Relaxed structures from a DFT study of gaseous CoHF; name: fluorohydridocobalt

They can include metastable forms and fragments. An ion may have rearranged or come apart. Learned potentials proposed many of the starting structures.

The neutral form of CoHF (1 Co, 1 F and 1 H atoms, quartet), relaxed in ωB97X-D3(BJ):
3
pbc="F F F"
Co -0.035 -0.051 -0.019
H -0.86 -1.317 -0.465
F 0.895 1.369 0.484

The cation of CoHF (1 Co, 1 F and 1 H atoms, charge +1, triplet), relaxed in ωB97X-D3(BJ):
3
pbc="F F F"
Co 0.39 -0.441 0.446
H -0.742 -0.732 -0.477
F 0.352 1.173 0.032

The anion of CoHF (1 Co, 1 F and 1 H atoms, charge -1, triplet), relaxed in ωB97X-D3(BJ):
3
pbc="F F F"
Co -0.05 -0.069 -0.024
H -0.905 -1.326 -0.485
F 0.955 1.395 0.509
